Relaxed structures from a DFT study of BN adsorbed on Ru/Si-terminated CsCl-type RuSi(110)

They can include metastable forms and reference structures, such as a clean host or a free molecule. Learned potentials proposed many of the starting structures, and made any amorphous part.

A slab (BNRu32Si32), relaxed in rev-vdW-DF2 with the first 32 atoms held:
66
Lattice="10.1525 0 0 -3.3842 9.5719 0 0 0 22.5" pbc="T T F"
Ru 0.846 1.196 6
Si 3.384 1.196 6
Ru 5.922 1.196 6
Si 8.46 1.196 6
Si 0 3.59 6
Ru 2.538 3.59 6
Si 5.076 3.59 6
Ru 7.614 3.59 6
Ru -0.846 5.982 6
Si 1.692 5.982 6
Ru 4.23 5.982 6
Si 6.768 5.982 6
Si -1.692 8.375 6
Ru 0.846 8.375 6
Si 3.384 8.375 6
Ru 5.922 8.375 6
Si 0 0 8.072
Ru 2.538 0 8.072
Si 5.076 0 8.072
Ru 7.614 0 8.072
Ru -0.846 2.393 8.072
Si 1.692 2.393 8.072
Ru 4.23 2.393 8.072
Si 6.768 2.393 8.072
Si -1.692 4.786 8.072
Ru 0.846 4.786 8.072
Si 3.384 4.786 8.072
Ru 5.922 4.786 8.072
Ru -2.538 7.179 8.072
Si 0 7.179 8.072
Ru 2.538 7.179 8.072
Si 5.076 7.179 8.072
Ru 0.873 1.209 10.075
Ru 5.925 1.202 10.08
Si 8.452 1.166 10.14
Ru 2.546 3.597 10.112
Ru 7.607 3.582 10.07
Ru -0.831 6.019 10.082
Ru 4.246 5.972 10.117
Si -1.661 8.419 10.121
Ru 0.872 8.388 10.067
Ru 5.9 8.388 10.053
Si 3.413 1.201 10.179
Si -0.02 3.622 10.239
Si 5.089 3.608 10.209
Si 1.693 5.99 10.183
Si 6.802 5.962 10.248
Si 3.372 8.373 10.184
Ru 7.578 0.01 12.122
Ru -0.81 2.293 12.123
Ru 4.285 2.382 12.139
Ru 2.485 7.161 12.137
Ru 7.497 7.353 12.137
Ru -0.802 9.543 12.104
Si 1.742 2.336 12.196
Si 6.832 2.455 12.168
Ru 0.88 4.739 12.199
Ru 5.906 4.889 12.223
Si 4.978 7.239 12.223
Si 1.685 9.542 12.243
Si 3.426 4.781 12.325
Si -0.172 7 12.296
Si 0.006 0.046 12.403
Si -1.047 4.13 13.474
B 7.529 5.988 13.565
N 7.687 4.801 14.166

A slab (BNRu32Si32), relaxed in rev-vdW-DF2 with the first 32 atoms held:
66
Lattice="10.1525 0 0 -3.3842 9.5719 0 0 0 22.5" pbc="T T F"
Ru 0.846 1.196 6
Si 3.384 1.196 6
Ru 5.922 1.196 6
Si 8.46 1.196 6
Si 0 3.59 6
Ru 2.538 3.59 6
Si 5.076 3.59 6
Ru 7.614 3.59 6
Ru -0.846 5.982 6
Si 1.692 5.982 6
Ru 4.23 5.982 6
Si 6.768 5.982 6
Si -1.692 8.375 6
Ru 0.846 8.375 6
Si 3.384 8.375 6
Ru 5.922 8.375 6
Si 0 0 8.072
Ru 2.538 0 8.072
Si 5.076 0 8.072
Ru 7.614 0 8.072
Ru -0.846 2.393 8.072
Si 1.692 2.393 8.072
Ru 4.23 2.393 8.072
Si 6.768 2.393 8.072
Si -1.692 4.786 8.072
Ru 0.846 4.786 8.072
Si 3.384 4.786 8.072
Ru 5.922 4.786 8.072
Ru -2.538 7.179 8.072
Si 0 7.179 8.072
Ru 2.538 7.179 8.072
Si 5.076 7.179 8.072
Ru 0.842 1.192 10.112
Ru 5.931 1.205 10.07
Ru 2.514 3.581 10.075
Si 5.084 3.621 10.14
Ru 7.613 3.586 10.081
Si 1.659 5.94 10.12
Ru -0.871 5.972 10.067
Ru 4.255 5.975 10.053
Ru 0.833 8.34 10.082
Ru 5.909 8.39 10.118
Si 3.404 1.164 10.239
Si 8.448 1.178 10.209
Si -0.029 3.585 10.179
Si 6.781 5.985 10.185
Si -1.692 8.369 10.183
Si 3.351 8.397 10.247
Ru 9.252 2.402 12.139
Ru 4.195 2.492 12.122
Ru 0.8 4.814 12.104
Ru 5.957 4.775 12.122
Ru 2.656 7.001 12.137
Ru -2.485 7.196 12.137
Ru 2.504 0.046 12.199
Si 6.705 2.331 12.168
Si 1.643 2.451 12.197
Si -1.687 4.815 12.243
Si 5.175 7.119 12.222
Ru 4.243 9.468 12.223
Si 10.109 0.005 12.325
Si 0.172 7.357 12.293
Si 3.374 4.734 12.406
Si 4.433 0.656 13.472
B 2.622 8.364 13.566
N 2.468 9.555 14.161

A slab (BNRu32Si32), relaxed in rev-vdW-DF2 with the first 32 atoms held:
66
Lattice="10.1525 0 0 -3.3842 9.5719 0 0 0 22.5" pbc="T T F"
Ru 0.846 1.196 6
Si 3.384 1.196 6
Ru 5.922 1.196 6
Si 8.46 1.196 6
Si 0 3.59 6
Ru 2.538 3.59 6
Si 5.076 3.59 6
Ru 7.614 3.59 6
Ru -0.846 5.982 6
Si 1.692 5.982 6
Ru 4.23 5.982 6
Si 6.768 5.982 6
Si -1.692 8.375 6
Ru 0.846 8.375 6
Si 3.384 8.375 6
Ru 5.922 8.375 6
Si 0 0 8.072
Ru 2.538 0 8.072
Si 5.076 0 8.072
Ru 7.614 0 8.072
Ru -0.846 2.393 8.072
Si 1.692 2.393 8.072
Ru 4.23 2.393 8.072
Si 6.768 2.393 8.072
Si -1.692 4.786 8.072
Ru 0.846 4.786 8.072
Si 3.384 4.786 8.072
Ru 5.922 4.786 8.072
Ru -2.538 7.179 8.072
Si 0 7.179 8.072
Ru 2.538 7.179 8.072
Si 5.076 7.179 8.072
Ru 0.844 1.205 10.095
Ru 5.909 1.187 10.097
Ru 2.53 3.589 10.095
Si 5.06 3.567 10.146
Ru 7.597 3.561 10.059
Ru -0.825 6.009 10.059
Ru 4.231 5.984 10.104
Si -1.677 8.398 10.146
Ru 0.851 8.392 10.097
Ru 5.921 8.374 10.104
Si 3.385 1.196 10.19
Si 8.459 1.196 10.181
Si -0.032 3.612 10.202
Si 1.693 5.984 10.181
Si 6.792 5.966 10.157
Si 3.379 8.379 10.191
Ru 7.61 0.023 12.143
Ru -0.842 2.391 12.148
Ru 4.238 2.413 12.122
Ru 0.85 4.783 12.149
Ru 5.98 4.783 12.102
Ru -2.516 7.125 12.102
Ru 2.515 7.175 12.143
Ru -0.863 9.558 12.122
Si 5.072 0.003 12.234
Si 1.702 2.386 12.198
Si 6.806 2.441 12.262
Si 3.417 4.818 12.259
Si -0.033 7.128 12.262
Si 6.749 9.53 12.259
Si 4.943 7.273 12.493
Si -1.542 4.68 12.857
N 6.071 6.475 13.617
B 7.185 5.688 13.767

A slab (BNRu32Si32), relaxed in rev-vdW-DF2 with the first 32 atoms held:
66
Lattice="10.1525 0 0 -3.3842 9.5719 0 0 0 22.5" pbc="T T F"
Ru 0.846 1.196 6
Si 3.384 1.196 6
Ru 5.922 1.196 6
Si 8.46 1.196 6
Si 0 3.59 6
Ru 2.538 3.59 6
Si 5.076 3.59 6
Ru 7.614 3.59 6
Ru -0.846 5.982 6
Si 1.692 5.982 6
Ru 4.23 5.982 6
Si 6.768 5.982 6
Si -1.692 8.375 6
Ru 0.846 8.375 6
Si 3.384 8.375 6
Ru 5.922 8.375 6
Si 0 0 8.072
Ru 2.538 0 8.072
Si 5.076 0 8.072
Ru 7.614 0 8.072
Ru -0.846 2.393 8.072
Si 1.692 2.393 8.072
Ru 4.23 2.393 8.072
Si 6.768 2.393 8.072
Si -1.692 4.786 8.072
Ru 0.846 4.786 8.072
Si 3.384 4.786 8.072
Ru 5.922 4.786 8.072
Ru -2.538 7.179 8.072
Si 0 7.179 8.072
Ru 2.538 7.179 8.072
Si 5.076 7.179 8.072
Ru 0.898 1.185 10.123
Ru 5.942 1.24 10.082
Ru 2.543 3.611 10.107
Ru 7.638 3.601 10.086
Ru -0.836 6.006 10.083
Ru 4.22 6.002 10.096
Si 6.744 5.952 10.142
Ru 0.883 8.416 10.068
Ru 5.926 8.415 10.064
Si 3.364 1.183 10.207
Si 8.466 1.204 10.172
Si 0.004 3.591 10.182
Si 5.062 3.572 10.17
Si -1.677 8.351 10.212
Si 3.406 8.379 10.155
Si 1.668 5.998 10.251
Si 5.111 0.043 12.103
Ru 7.608 0.017 12.106
Ru -0.829 2.369 12.12
Ru 4.21 2.362 12.133
Ru 5.883 4.723 12.108
Ru 7.462 7.111 12.085
Ru 0.788 4.764 12.159
Ru 2.583 7.209 12.192
Ru -0.871 9.44 12.204
Si 6.745 9.545 12.237
Si 1.698 2.28 12.302
Si 6.781 2.394 12.294
Si 8.357 4.668 12.313
Si 3.344 4.779 12.256
Si 5.006 7.143 12.33
Si -0.468 6.719 12.743
B 1.213 7.881 13.51
N -0.085 8.033 13.882

A slab (BNRu32Si32), relaxed in rev-vdW-DF2 with the first 32 atoms held:
66
Lattice="10.1525 0 0 -3.3842 9.5719 0 0 0 22.5" pbc="T T F"
Ru 0.846 1.196 6
Si 3.384 1.196 6
Ru 5.922 1.196 6
Si 8.46 1.196 6
Si 0 3.59 6
Ru 2.538 3.59 6
Si 5.076 3.59 6
Ru 7.614 3.59 6
Ru -0.846 5.982 6
Si 1.692 5.982 6
Ru 4.23 5.982 6
Si 6.768 5.982 6
Si -1.692 8.375 6
Ru 0.846 8.375 6
Si 3.384 8.375 6
Ru 5.922 8.375 6
Si 0 0 8.072
Ru 2.538 0 8.072
Si 5.076 0 8.072
Ru 7.614 0 8.072
Ru -0.846 2.393 8.072
Si 1.692 2.393 8.072
Ru 4.23 2.393 8.072
Si 6.768 2.393 8.072
Si -1.692 4.786 8.072
Ru 0.846 4.786 8.072
Si 3.384 4.786 8.072
Ru 5.922 4.786 8.072
Ru -2.538 7.179 8.072
Si 0 7.179 8.072
Ru 2.538 7.179 8.072
Si 5.076 7.179 8.072
Ru 0.836 1.215 10.096
Si 3.36 1.166 10.142
Ru 5.931 1.219 10.082
Ru 2.542 3.628 10.065
Ru 7.651 3.63 10.068
Ru -0.827 6.025 10.082
Ru 4.282 5.97 10.123
Ru 0.869 8.386 10.087
Ru 5.927 8.396 10.108
Si 0.023 3.593 10.154
Si 5.092 3.564 10.213
Si 1.697 5.99 10.172
Si 6.749 5.97 10.207
Si -1.706 8.358 10.169
Si 3.388 8.378 10.182
Si 8.435 1.212 10.251
Ru 4.078 2.325 12.086
Si -1.657 4.829 12.102
Ru 0.84 4.803 12.106
Ru 7.595 7.149 12.133
Ru 2.556 7.155 12.119
Ru -0.885 9.509 12.108
Ru -0.8 2.423 12.191
Ru 5.897 4.655 12.205
Si 3.362 4.76 12.237
Ru 4.173 9.552 12.16
Si 1.623 2.358 12.329
Si 5.082 7.067 12.303
Si 0.013 7.181 12.293
Si 1.59 9.455 12.313
Si 6.728 9.565 12.256
Si 6.3 1.933 12.748
B 7.983 3.096 13.509
N 6.685 3.249 13.883
